Relaxed structures from a DFT study of the reaction O-InCl2* + H2O → O-InCl(OH)* + HCl (co-reactant's ligand exchange; following O-H* + InCl3 → O-InCl2* + HCl; the grafted In is bonded to three O of the surface) on amorphous InGaZnO4 with 6.9 OH per nm²

They can include metastable forms and reference structures, such as a clean host or a free molecule. Learned potentials proposed many of the starting structures, and made any amorphous part.

A slab (Cl2Ga12H13In13O55Zn12), relaxed in r2SCAN+rVV10 with the first 49 atoms held:
107
Lattice="10.829 0 0 0.3179 10.7511 0 0 0 27.5" pbc="T T F"
H 6.159 1.301 6.038
H 9.985 6.903 6
O 6.706 1.677 6.732
H 1.831 8.44 6.737
O 10.09 6.826 6.95
O 8.868 9.608 7.05
H 6.772 5.285 7.134
O 2.513 8.651 7.381
H 3.297 10.146 7.561
Zn 3.717 7.121 7.902
Zn 6.086 3.032 8.03
O 6.423 4.947 7.963
O 2.601 5.678 8.016
In 7.698 0.346 8.124
Zn 0.766 6.134 8.088
Ga 9.493 8.29 8.071
O 3.888 10.652 8.162
O 5.386 7.717 8.442
O 4.489 2.702 9.114
O 0.259 7.92 9.051
O 1.716 3.176 9.243
Zn 1.709 9.127 9.236
Ga 4.83 9.322 9.173
O 7.258 2.042 9.269
In 2.622 1.39 9.402
H 9.552 5.044 9.396
O 10.501 5.272 9.447
O 6.345 10.305 9.376
O 8.415 7.617 9.45
In 3.377 4.463 9.578
In 6.727 6.307 9.645
O 9.246 10.389 9.787
O 0.994 0.127 9.881
O 3.435 8.629 10.243
In 5.629 1.426 10.6
O 8.09 4.944 10.619
O 4.987 5.459 10.582
Ga 10.218 0.599 10.681
O 9.913 2.411 10.734
Zn 8.079 2.971 10.749
In 10.23 7.105 10.838
In 7.68 9.351 10.783
In 0.573 3.853 10.89
O 3.678 0.929 11.12
O 2.184 5.177 11.183
Zn 4.381 7.154 11.381
O 6.287 7.765 11.385
O 6.467 2.804 11.964
Zn 2.419 8.977 11.968
O 0.564 8.525 11.821
O 6.612 0.087 11.996
Zn 5.721 4.602 12.245
O 10.434 5.546 12.215
O 1.474 2.353 12.283
Ga 8.706 4.993 12.435
O 8.769 8.323 12.435
O 9.999 0.342 12.524
Ga 2.867 1.223 12.812
O 3.247 7.357 12.867
Ga 7.125 7.572 13.107
Ga 10.3 9.334 13.073
O 8.921 3.336 13.197
O 7.207 5.735 13.222
In 2.207 5.484 13.26
O 2.973 10.184 13.309
O 4.234 4.776 13.548
In 6.413 1.227 13.622
In 10.725 2.098 13.668
O 4.359 1.793 13.773
O 5.935 8.54 14.089
Zn 4.046 8.577 14.152
Ga 4.626 3.424 14.632
O 1.004 4.069 14.617
O 1.248 6.644 14.771
O 10.898 9.461 14.769
O 1.522 1.32 14.862
O 6.479 2.947 15.019
Ga 8.304 3.378 14.964
Zn 1.855 10.187 15.018
H 1.765 7.326 15.242
O 9.331 1.905 15.311
O 6.375 0.186 15.487
O 8.171 8.007 15.46
O 9.104 4.9 15.574
O 2.94 8.734 15.745
Ga 6.677 9.09 15.707
Ga 0.204 5.424 15.788
Zn 10.051 8.59 16.198
In 1.877 2.791 16.261
O 3.991 3.069 16.303
Ga 8.415 6.411 16.42
H 3.519 8.851 16.517
In 5.465 1.564 16.778
O 10.187 6.79 16.863
Zn 9.662 1.106 16.96
O 5.621 8.701 17.109
O 1.234 4.617 17.175
O 6.945 6.147 17.416
H 5.842 7.812 17.43
O 9.733 10.047 17.46
O 0.521 1.838 17.648
H 6.924 5.306 17.881
Cl 3.678 0.566 18.042
Cl 7.449 2.19 18.085
H 0.867 4.622 18.064
H 0.996 1.222 18.217
H 9.358 9.862 18.323

A slab (Cl2Ga12H13In13O55Zn12), relaxed in r2SCAN+rVV10 with the first 49 atoms held:
107
Lattice="10.829 0 0 0.3179 10.7511 0 0 0 27.5" pbc="T T F"
H 6.159 1.301 6.038
H 9.985 6.903 6
O 6.706 1.677 6.732
H 1.831 8.44 6.737
O 10.09 6.826 6.95
O 8.868 9.608 7.05
H 6.772 5.285 7.134
O 2.513 8.651 7.381
H 3.297 10.146 7.561
Zn 3.717 7.121 7.902
Zn 6.086 3.032 8.03
O 6.423 4.947 7.963
O 2.601 5.678 8.016
In 7.698 0.346 8.124
Zn 0.766 6.134 8.088
Ga 9.493 8.29 8.071
O 3.888 10.652 8.162
O 5.386 7.717 8.442
O 4.489 2.702 9.114
O 0.259 7.92 9.051
O 1.716 3.176 9.243
Zn 1.709 9.127 9.236
Ga 4.83 9.322 9.173
O 7.258 2.042 9.269
In 2.622 1.39 9.402
H 9.552 5.044 9.396
O 10.501 5.272 9.447
O 6.345 10.305 9.376
O 8.415 7.617 9.45
In 3.377 4.463 9.578
In 6.727 6.307 9.645
O 9.246 10.389 9.787
O 0.994 0.127 9.881
O 3.435 8.629 10.243
In 5.629 1.426 10.6
O 8.09 4.944 10.619
O 4.987 5.459 10.582
Ga 10.218 0.599 10.681
O 9.913 2.411 10.734
Zn 8.079 2.971 10.749
In 10.23 7.105 10.838
In 7.68 9.351 10.783
In 0.573 3.853 10.89
O 3.678 0.929 11.12
O 2.184 5.177 11.183
Zn 4.381 7.154 11.381
O 6.287 7.765 11.385
O 6.467 2.804 11.964
Zn 2.419 8.977 11.968
O 0.556 8.529 11.83
O 6.612 0.084 11.999
O 10.425 5.542 12.207
O 1.484 2.348 12.263
Zn 5.713 4.599 12.251
Ga 8.7 4.989 12.443
O 9.995 0.343 12.524
O 8.752 8.325 12.465
Ga 2.881 1.227 12.824
O 3.264 7.359 12.868
Ga 7.097 7.568 13.095
Ga 10.288 9.334 13.084
O 8.913 3.328 13.206
O 7.194 5.735 13.213
In 2.224 5.489 13.258
O 2.989 10.18 13.301
In 6.46 1.243 13.62
In 10.743 2.101 13.648
O 4.244 4.763 13.576
O 4.403 1.794 13.746
O 5.959 8.524 14.143
Zn 4.056 8.587 14.153
Ga 4.644 3.399 14.646
O 1.039 4.094 14.589
O 1.224 6.684 14.713
O 1.581 1.329 14.816
O 10.862 9.486 14.784
Ga 8.373 3.425 14.999
Zn 1.833 10.19 14.988
O 6.53 2.97 15.055
H 1.75 7.361 15.189
O 9.452 1.986 15.354
O 6.492 0.237 15.51
O 9.141 4.999 15.506
O 8.14 8.066 15.73
O 2.876 8.706 15.703
Ga 0.215 5.476 15.759
Ga 6.649 9.138 15.761
In 1.908 2.836 16.2
O 4.033 2.978 16.314
Zn 10.057 8.631 16.263
H 3.512 8.773 16.442
Ga 8.452 6.416 16.56
In 5.728 1.708 16.817
O 10.246 6.817 16.895
Zn 9.775 1.177 17.011
O 5.337 8.816 16.963
O 1.258 4.644 17.121
O 9.908 10.112 17.528
O 0.706 1.819 17.648
O 7.111 5.863 17.594
H 5.321 9.425 17.712
Cl 7.799 2.392 18.045
H 0.962 4.707 18.033
H 7.308 5.013 18.001
H 1.175 1.187 18.202
H 9.636 9.927 18.429
Cl 4.491 0.744 18.616

A slab (Cl2Ga12H13In13O55Zn12), relaxed in r2SCAN+rVV10 with the first 49 atoms held:
107
Lattice="10.829 0 0 0.3179 10.7511 0 0 0 27.5" pbc="T T F"
H 6.159 1.301 6.038
H 9.985 6.903 6
O 6.706 1.677 6.732
H 1.832 8.44 6.737
O 10.09 6.826 6.95
O 8.868 9.608 7.05
H 6.772 5.285 7.134
O 2.513 8.651 7.381
H 3.297 10.146 7.561
Zn 3.717 7.121 7.902
Zn 6.086 3.032 8.03
O 6.423 4.947 7.963
O 2.601 5.678 8.016
In 7.698 0.346 8.124
Zn 0.766 6.134 8.088
Ga 9.493 8.29 8.071
O 3.888 10.652 8.162
O 5.386 7.717 8.442
O 4.489 2.702 9.114
O 0.259 7.92 9.051
O 1.716 3.176 9.243
Zn 1.709 9.127 9.236
Ga 4.83 9.322 9.173
O 7.258 2.042 9.269
In 2.622 1.39 9.402
H 9.552 5.044 9.396
O 10.501 5.272 9.447
O 8.415 7.617 9.45
O 6.345 10.305 9.376
In 3.377 4.463 9.578
In 6.727 6.307 9.645
O 9.246 10.39 9.787
O 0.994 0.127 9.881
O 3.435 8.628 10.243
In 5.629 1.426 10.6
O 8.09 4.944 10.619
O 4.987 5.459 10.582
Ga 10.218 0.599 10.681
O 9.913 2.411 10.734
Zn 8.079 2.971 10.749
In 10.23 7.105 10.838
In 7.68 9.351 10.783
In 0.573 3.853 10.89
O 3.678 0.929 11.12
O 2.184 5.177 11.183
Zn 4.381 7.154 11.381
O 6.286 7.765 11.385
O 6.467 2.804 11.964
Zn 2.419 8.978 11.968
O 0.55 8.519 11.883
O 6.584 0.072 11.986
O 1.54 2.358 12.117
O 10.398 5.541 12.204
Zn 5.678 4.569 12.28
Ga 8.682 4.98 12.439
O 9.959 0.346 12.526
O 8.739 8.322 12.499
Ga 2.9 1.197 12.87
O 3.305 7.317 12.891
Ga 7.078 7.526 13.063
Ga 10.27 9.344 13.1
O 8.91 3.309 13.204
O 7.177 5.71 13.207
In 2.326 5.414 13.274
O 3.073 10.109 13.309
In 10.754 2.189 13.457
In 6.555 1.269 13.611
O 4.272 4.595 13.635
O 4.458 1.656 13.897
Zn 4.075 8.6 14.15
O 6.01 8.411 14.259
O 1.615 1.314 14.447
O 0.999 4.048 14.514
Ga 4.756 3.26 14.769
O 1.327 6.592 14.764
O 10.743 9.599 14.861
O 6.625 2.949 15.012
Ga 8.425 3.412 15.023
O 7.409 0.011 15.105
H 1.838 7.324 15.183
Zn 1.866 10.272 15.174
O 9.723 2.123 15.442
O 9.15 5.021 15.493
Ga 6.982 9.178 15.62
Ga 0.248 5.364 15.718
O 2.854 8.674 15.699
Zn 9.22 0.327 15.769
In 1.573 2.553 16.09
O 8.251 7.968 16.055
O 3.66 3.202 16.282
Zn 10.262 8.458 16.375
H 3.696 4.032 16.782
Ga 8.601 6.293 16.773
O 5.674 9.522 16.949
O 1.561 0.656 16.999
O 10.434 6.678 16.971
O 0.972 4.258 17.148
Cl 4.683 6.213 17.072
H 5.66 10.447 17.221
In 3.854 8.446 17.419
O 10.082 10.139 17.401
H 0.837 0.413 17.594
H 0.569 4.345 18.016
O 7.69 5.507 18.079
H 6.762 5.764 18.095
H 9.5 10.106 18.165
Cl 3.219 9.054 19.555

A slab (Cl2Ga12H13In13O55Zn12), relaxed in r2SCAN+rVV10 with the first 49 atoms held:
107
Lattice="10.829 0 0 0.3179 10.7511 0 0 0 27.5" pbc="T T F"
H 6.159 1.301 6.038
H 9.985 6.903 6
O 6.706 1.677 6.732
H 1.831 8.44 6.737
O 10.09 6.826 6.95
O 8.868 9.608 7.05
H 6.772 5.285 7.134
O 2.513 8.651 7.381
H 3.297 10.146 7.561
Zn 3.717 7.121 7.902
Zn 6.086 3.032 8.03
O 6.423 4.947 7.963
O 2.601 5.678 8.016
In 7.698 0.346 8.124
Zn 0.766 6.134 8.088
Ga 9.493 8.29 8.071
O 3.888 10.652 8.162
O 5.386 7.717 8.442
O 4.489 2.702 9.114
O 0.259 7.92 9.051
O 1.716 3.176 9.243
Zn 1.709 9.127 9.236
Ga 4.83 9.322 9.173
O 7.258 2.042 9.269
In 2.622 1.39 9.402
H 9.552 5.044 9.396
O 10.501 5.272 9.447
O 6.345 10.305 9.376
O 8.415 7.617 9.45
In 3.377 4.463 9.578
In 6.727 6.307 9.645
O 9.246 10.389 9.787
O 0.994 0.127 9.881
O 3.435 8.629 10.243
In 5.629 1.426 10.6
O 8.09 4.944 10.619
O 4.987 5.459 10.582
Ga 10.218 0.599 10.681
O 9.913 2.411 10.734
Zn 8.079 2.971 10.749
In 10.23 7.105 10.838
In 7.68 9.351 10.783
In 0.573 3.853 10.89
O 3.678 0.929 11.12
O 2.184 5.177 11.183
Zn 4.381 7.154 11.381
O 6.287 7.765 11.385
O 6.467 2.804 11.964
Zn 2.419 8.977 11.968
O 0.567 8.521 11.825
O 6.617 0.088 11.996
O 10.428 5.54 12.214
O 1.475 2.349 12.267
Zn 5.715 4.607 12.254
Ga 8.7 4.988 12.441
O 8.773 8.323 12.423
O 9.994 0.339 12.522
Ga 2.872 1.23 12.817
O 3.25 7.356 12.87
Ga 7.134 7.579 13.123
Ga 10.293 9.329 13.067
O 8.902 3.316 13.191
O 7.199 5.737 13.215
In 2.209 5.49 13.259
O 2.983 10.182 13.305
In 6.432 1.248 13.608
In 10.724 2.093 13.643
O 4.235 4.774 13.574
O 4.379 1.805 13.754
Zn 4.046 8.583 14.148
O 5.93 8.559 14.093
O 1.026 4.09 14.6
Ga 4.621 3.415 14.652
O 1.56 1.335 14.817
O 1.228 6.664 14.756
O 10.894 9.473 14.76
Ga 8.336 3.39 14.977
Zn 1.838 10.203 14.984
O 6.499 2.955 15.052
H 1.739 7.356 15.22
O 9.406 1.95 15.338
O 8.187 8.027 15.368
O 6.453 0.226 15.488
O 9.127 4.946 15.485
O 2.905 8.732 15.725
Ga 6.725 9.134 15.67
Ga 0.184 5.449 15.768
In 1.871 2.822 16.213
Zn 10.048 8.587 16.181
O 3.999 3.003 16.321
Ga 8.374 6.414 16.367
H 3.442 8.789 16.527
In 5.661 1.687 16.799
O 10.144 6.798 16.854
Zn 9.689 1.125 16.995
O 5.741 8.551 17.077
O 1.184 4.611 17.162
O 6.911 5.902 17.232
H 6.339 6.671 17.387
O 9.739 10.046 17.441
O 0.622 1.776 17.622
H 5.519 9.244 17.711
H 0.8 4.595 18.043
Cl 7.686 2.222 18.096
H 1.096 1.169 18.2
Cl 4.204 0.496 18.304
H 9.466 9.844 18.338

A slab (Cl2Ga12H15In13O56Zn12), relaxed in r2SCAN+rVV10 with the first 49 atoms held:
110
Lattice="10.829 0 0 0.3179 10.7511 0 0 0 27.5" pbc="T T F"
H 6.159 1.301 6.038
H 9.985 6.903 6
O 6.706 1.677 6.732
H 1.831 8.44 6.737
O 10.09 6.826 6.95
O 8.868 9.608 7.05
H 6.772 5.285 7.134
O 2.513 8.651 7.381
H 3.297 10.146 7.561
Zn 3.717 7.121 7.902
Zn 6.086 3.032 8.03
O 6.423 4.947 7.963
O 2.601 5.678 8.016
In 7.698 0.346 8.124
Zn 0.766 6.134 8.088
Ga 9.493 8.29 8.071
O 3.888 10.652 8.162
O 5.386 7.717 8.442
O 4.489 2.702 9.114
O 0.259 7.92 9.051
O 1.716 3.176 9.243
Zn 1.709 9.127 9.236
Ga 4.83 9.322 9.173
O 7.258 2.042 9.269
In 2.622 1.39 9.402
H 9.552 5.044 9.396
O 10.501 5.272 9.447
O 6.345 10.305 9.376
O 8.415 7.617 9.45
In 3.377 4.463 9.578
In 6.727 6.307 9.645
O 9.246 10.389 9.787
O 0.994 0.127 9.881
O 3.435 8.629 10.243
In 5.629 1.426 10.6
O 8.09 4.944 10.619
O 4.987 5.459 10.582
Ga 10.218 0.599 10.681
O 9.913 2.411 10.734
Zn 8.079 2.971 10.749
In 10.23 7.105 10.838
In 7.68 9.351 10.783
In 0.573 3.853 10.89
O 3.678 0.929 11.12
O 2.184 5.177 11.183
Zn 4.381 7.154 11.381
O 6.287 7.765 11.385
O 6.467 2.804 11.964
Zn 2.419 8.977 11.968
O 0.565 8.531 11.807
O 6.608 0.082 12.003
Zn 5.715 4.597 12.247
O 10.428 5.543 12.212
O 1.475 2.343 12.26
Ga 8.705 4.982 12.44
O 8.768 8.318 12.434
O 9.987 0.344 12.522
Ga 2.872 1.226 12.817
O 3.264 7.361 12.876
Ga 7.118 7.573 13.092
Ga 10.297 9.331 13.06
O 8.925 3.316 13.201
O 7.211 5.74 13.223
In 2.224 5.486 13.26
O 3.017 10.172 13.301
In 6.414 1.223 13.635
O 4.253 4.781 13.571
O 4.385 1.821 13.72
In 10.742 2.09 13.657
O 5.982 8.532 14.147
Zn 4.087 8.589 14.145
Ga 4.637 3.408 14.639
O 1.018 4.079 14.589
O 10.927 9.452 14.733
O 1.574 1.322 14.81
O 1.236 6.653 14.753
Ga 8.363 3.376 14.976
Zn 1.864 10.189 14.988
O 6.529 2.96 15.075
H 1.764 7.335 15.214
O 9.448 1.959 15.391
O 6.408 0.264 15.525
O 9.109 4.946 15.526
O 8.255 8.128 15.555
O 2.93 8.713 15.713
Ga 6.737 9.181 15.726
Ga 0.206 5.427 15.774
In 1.917 2.822 16.206
Zn 10.189 8.566 16.219
O 4.001 3.025 16.288
Ga 8.423 6.456 16.388
H 3.447 8.78 16.526
In 5.734 1.808 16.916
O 10.191 6.761 16.885
Zn 9.869 1.053 16.992
O 1.249 4.63 17.144
O 5.736 8.53 17.101
O 6.909 5.991 17.26
H 6.35 6.784 17.391
O 10.49 9.97 17.51
O 0.741 1.838 17.671
H 6.347 4.593 17.682
H 5.492 9.21 17.744
H 0.899 4.622 18.038
H 1.237 1.156 18.14
O 6.141 3.675 18.065
Cl 4.169 0.515 18.244
Cl 7.872 1.28 18.3
H 10.142 9.795 18.388
H 6.859 3.486 18.681

A slab (Cl2Ga12H15In13O56Zn12), relaxed in r2SCAN+rVV10 with the first 49 atoms held:
110
Lattice="10.829 0 0 0.3179 10.7511 0 0 0 27.5" pbc="T T F"
H 6.159 1.301 6.038
H 9.985 6.903 6
O 6.706 1.677 6.732
H 1.831 8.44 6.737
O 10.09 6.826 6.95
O 8.868 9.608 7.05
H 6.772 5.285 7.134
O 2.513 8.651 7.381
H 3.297 10.146 7.561
Zn 3.717 7.121 7.902
Zn 6.086 3.032 8.03
O 6.423 4.947 7.963
O 2.601 5.678 8.016
In 7.698 0.346 8.124
Zn 0.766 6.134 8.088
Ga 9.493 8.29 8.071
O 3.888 10.652 8.162
O 5.386 7.717 8.442
O 4.489 2.702 9.114
O 0.259 7.92 9.051
O 1.716 3.176 9.243
Zn 1.709 9.127 9.236
Ga 4.83 9.322 9.173
O 7.258 2.042 9.269
In 2.622 1.39 9.402
H 9.552 5.044 9.396
O 10.501 5.272 9.447
O 6.345 10.305 9.376
O 8.415 7.617 9.45
In 3.377 4.463 9.578
In 6.727 6.307 9.645
O 9.246 10.389 9.787
O 0.994 0.127 9.881
O 3.435 8.629 10.243
In 5.629 1.426 10.6
O 8.09 4.944 10.619
O 4.987 5.459 10.582
Ga 10.218 0.599 10.681
O 9.913 2.411 10.734
Zn 8.079 2.971 10.749
In 10.23 7.105 10.838
In 7.68 9.351 10.783
In 0.573 3.853 10.89
O 3.678 0.929 11.12
O 2.184 5.177 11.183
Zn 4.381 7.154 11.381
O 6.287 7.765 11.385
O 6.467 2.804 11.964
Zn 2.419 8.977 11.968
O 0.572 8.518 11.806
O 6.619 0.089 11.998
O 10.427 5.544 12.215
O 1.473 2.35 12.269
Zn 5.716 4.605 12.256
Ga 8.7 4.99 12.445
O 8.77 8.321 12.425
O 10.013 0.329 12.547
Ga 2.872 1.232 12.811
O 3.253 7.363 12.873
Ga 7.119 7.582 13.115
Ga 10.298 9.318 13.054
O 8.903 3.316 13.187
O 7.2 5.744 13.213
In 2.221 5.487 13.26
O 2.984 10.189 13.299
In 6.417 1.253 13.611
O 4.244 4.782 13.576
O 4.368 1.821 13.746
In 10.734 2.125 13.659
O 5.92 8.549 14.101
Zn 4.023 8.585 14.165
O 1.069 4.096 14.601
H 0.964 7.566 14.645
Ga 4.624 3.422 14.659
O 11.048 9.157 14.705
O 1.525 1.321 14.844
O 1.316 6.66 14.806
O 6.501 2.96 15.045
Ga 8.336 3.4 14.982
Zn 1.855 10.193 14.993
O 9.417 1.967 15.343
O 9.142 4.968 15.439
O 8.205 8.094 15.404
O 6.422 0.238 15.486
Ga 6.71 9.149 15.669
Ga 0.193 5.464 15.754
O 3.142 8.983 15.861
In 1.886 2.82 16.233
H 2.719 8.184 16.197
O 4.004 3 16.32
Ga 8.396 6.437 16.338
Zn 10.008 8.681 16.262
In 5.687 1.705 16.828
O 10.156 6.828 16.811
Zn 9.701 1.203 17.047
O 1.188 4.629 17.146
O 6.9 5.872 17.113
O 5.882 8.591 17.191
H 6.331 6.63 17.317
H 4.988 8.953 17.255
O 9.798 10.126 17.476
O 0.646 1.823 17.66
H 0.821 4.636 18.034
Cl 7.736 2.355 18.057
H 9.046 9.965 18.096
H 1.096 1.191 18.231
Cl 4.322 0.629 18.458
H 6.894 9.231 18.481
O 7.637 9.616 18.999
H 7.249 10.351 19.482

A slab (Cl2Ga12H15In13O56Zn12), relaxed in r2SCAN+rVV10 with the first 49 atoms held:
110
Lattice="10.829 0 0 0.3179 10.7511 0 0 0 27.5" pbc="T T F"
H 6.159 1.301 6.038
H 9.985 6.903 6
O 6.706 1.677 6.732
H 1.832 8.44 6.737
O 10.09 6.826 6.95
O 8.868 9.608 7.05
H 6.772 5.285 7.134
O 2.513 8.651 7.381
H 3.297 10.146 7.561
Zn 3.717 7.121 7.902
Zn 6.086 3.032 8.03
O 6.423 4.947 7.963
O 2.601 5.678 8.016
In 7.698 0.346 8.124
Zn 0.766 6.134 8.088
Ga 9.493 8.29 8.071
O 3.888 10.652 8.162
O 5.386 7.717 8.442
O 4.489 2.702 9.114
O 0.259 7.92 9.051
O 1.716 3.176 9.243
Zn 1.709 9.127 9.236
Ga 4.83 9.322 9.173
O 7.258 2.042 9.269
In 2.622 1.39 9.402
H 9.552 5.044 9.396
O 10.501 5.272 9.447
O 8.415 7.617 9.45
O 6.345 10.305 9.376
In 3.377 4.463 9.578
In 6.727 6.307 9.645
O 9.246 10.39 9.787
O 0.994 0.127 9.881
O 3.435 8.628 10.243
In 5.629 1.426 10.6
O 8.09 4.944 10.619
O 4.987 5.459 10.582
Ga 10.218 0.599 10.681
O 9.913 2.411 10.734
Zn 8.079 2.971 10.749
In 10.23 7.105 10.838
In 7.68 9.351 10.783
In 0.573 3.853 10.89
O 3.678 0.929 11.12
O 2.184 5.177 11.183
Zn 4.381 7.154 11.381
O 6.286 7.765 11.385
O 6.467 2.804 11.964
Zn 2.419 8.978 11.968
O 0.57 8.522 11.816
O 6.621 0.088 12.002
O 1.48 2.346 12.236
Zn 5.719 4.599 12.247
O 10.424 5.545 12.213
Ga 8.697 4.995 12.439
O 8.77 8.321 12.431
O 9.989 0.335 12.519
Ga 2.866 1.223 12.823
O 3.27 7.36 12.881
Ga 7.123 7.586 13.111
Ga 10.296 9.325 13.062
O 8.909 3.323 13.188
O 7.202 5.748 13.223
In 2.229 5.488 13.255
O 3.025 10.163 13.295
In 6.431 1.214 13.643
In 10.731 2.096 13.614
O 4.248 4.763 13.565
O 4.397 1.79 13.727
Zn 4.087 8.595 14.145
O 5.979 8.582 14.132
Ga 4.62 3.383 14.628
O 1.002 4.081 14.568
O 1.592 1.319 14.735
O 10.926 9.448 14.741
O 1.265 6.638 14.77
Ga 8.368 3.373 14.972
Zn 1.861 10.19 14.964
O 6.522 2.97 15.085
H 1.771 7.338 15.227
O 9.462 1.952 15.342
O 9.109 4.941 15.521
O 8.229 8.064 15.475
O 6.492 0.277 15.553
O 2.936 8.733 15.723
Ga 6.763 9.185 15.715
Ga 0.2 5.424 15.766
In 1.867 2.799 16.16
Zn 10.14 8.566 16.201
O 3.941 3.03 16.269
Ga 8.427 6.438 16.403
H 3.452 8.812 16.535
In 5.821 1.856 16.938
O 10.2 6.77 16.868
Zn 9.796 1.079 16.985
O 1.197 4.58 17.148
O 5.805 8.543 17.123
O 6.983 6.001 17.382
H 6.431 6.801 17.497
O 10.116 9.988 17.502
O 0.74 1.729 17.596
H 4.803 4.067 17.663
H 5.544 9.238 17.743
H 6.269 4.604 17.818
O 5.671 3.823 18.025
H 0.802 4.545 18.024
H 1.237 1.071 18.095
Cl 7.977 1.894 18.244
Cl 4.299 0.534 18.267
H 9.704 9.82 18.352

A slab (ClGa12H14In13O56Zn12), relaxed in r2SCAN+rVV10 with the first 49 atoms held:
108
Lattice="10.829 0 0 0.3179 10.7511 0 0 0 27.5" pbc="T T F"
H 6.159 1.301 6.038
H 9.985 6.903 6
O 6.706 1.677 6.732
H 1.831 8.44 6.737
O 10.09 6.826 6.95
O 8.868 9.608 7.05
H 6.772 5.285 7.134
O 2.513 8.651 7.381
H 3.297 10.146 7.561
Zn 3.717 7.121 7.902
Zn 6.086 3.032 8.03
O 6.423 4.947 7.963
O 2.601 5.678 8.016
In 7.698 0.346 8.124
Zn 0.766 6.134 8.088
Ga 9.493 8.29 8.071
O 3.888 10.652 8.162
O 5.386 7.717 8.442
O 4.489 2.702 9.114
O 0.259 7.92 9.051
O 1.716 3.176 9.243
Zn 1.709 9.127 9.236
Ga 4.83 9.322 9.173
O 7.258 2.042 9.269
In 2.622 1.39 9.402
H 9.552 5.044 9.396
O 10.501 5.272 9.447
O 6.345 10.305 9.376
O 8.415 7.617 9.45
In 3.377 4.463 9.578
In 6.727 6.307 9.645
O 9.246 10.389 9.787
O 0.994 0.127 9.881
O 3.435 8.629 10.243
In 5.629 1.426 10.6
O 8.09 4.944 10.619
O 4.987 5.459 10.582
Ga 10.218 0.599 10.681
O 9.913 2.411 10.734
Zn 8.079 2.971 10.749
In 10.23 7.105 10.838
In 7.68 9.351 10.783
In 0.573 3.853 10.89
O 3.678 0.929 11.12
O 2.184 5.177 11.183
Zn 4.381 7.154 11.381
O 6.287 7.765 11.385
O 6.467 2.804 11.964
Zn 2.419 8.977 11.968
O 0.565 8.522 11.825
O 6.612 0.084 11.996
O 10.427 5.546 12.211
O 1.482 2.353 12.271
Zn 5.703 4.599 12.27
Ga 8.696 4.998 12.439
O 8.764 8.325 12.444
O 10.003 0.334 12.521
Ga 2.879 1.227 12.819
O 3.264 7.356 12.874
Ga 7.114 7.58 13.106
Ga 10.298 9.327 13.077
O 8.91 3.343 13.199
O 7.196 5.745 13.221
In 2.221 5.484 13.261
O 2.982 10.18 13.302
In 6.459 1.253 13.609
In 10.736 2.094 13.644
O 4.229 4.744 13.597
O 4.397 1.786 13.737
O 5.949 8.549 14.125
Zn 4.057 8.601 14.14
O 1.029 4.095 14.611
Ga 4.605 3.37 14.671
O 1.239 6.672 14.737
O 1.587 1.339 14.825
O 10.908 9.453 14.768
O 6.51 2.984 15.032
Ga 8.362 3.399 14.997
Zn 1.84 10.206 14.99
H 1.744 7.368 15.199
O 9.404 1.921 15.281
O 6.505 0.246 15.495
O 9.145 4.951 15.55
O 8.192 8.063 15.512
O 2.936 8.751 15.73
Ga 6.715 9.159 15.705
Ga 0.212 5.473 15.778
In 1.876 2.828 16.224
Zn 10.046 8.655 16.239
O 4.027 2.923 16.348
Ga 8.426 6.436 16.443
H 3.522 8.793 16.501
In 5.873 1.772 16.825
O 10.203 6.833 16.875
Zn 9.553 1.251 17.037
O 5.632 8.65 17.077
O 1.265 4.659 17.151
O 7.024 5.896 17.408
O 7.815 2.258 17.549
H 6.399 6.628 17.52
O 9.762 10.135 17.488
O 0.544 1.868 17.628
H 5.559 9.329 17.762
H 0.927 4.684 18.05
H 0.963 1.219 18.202
H 7.821 2.895 18.27
H 9.424 9.912 18.358
Cl 4.864 0.713 18.707
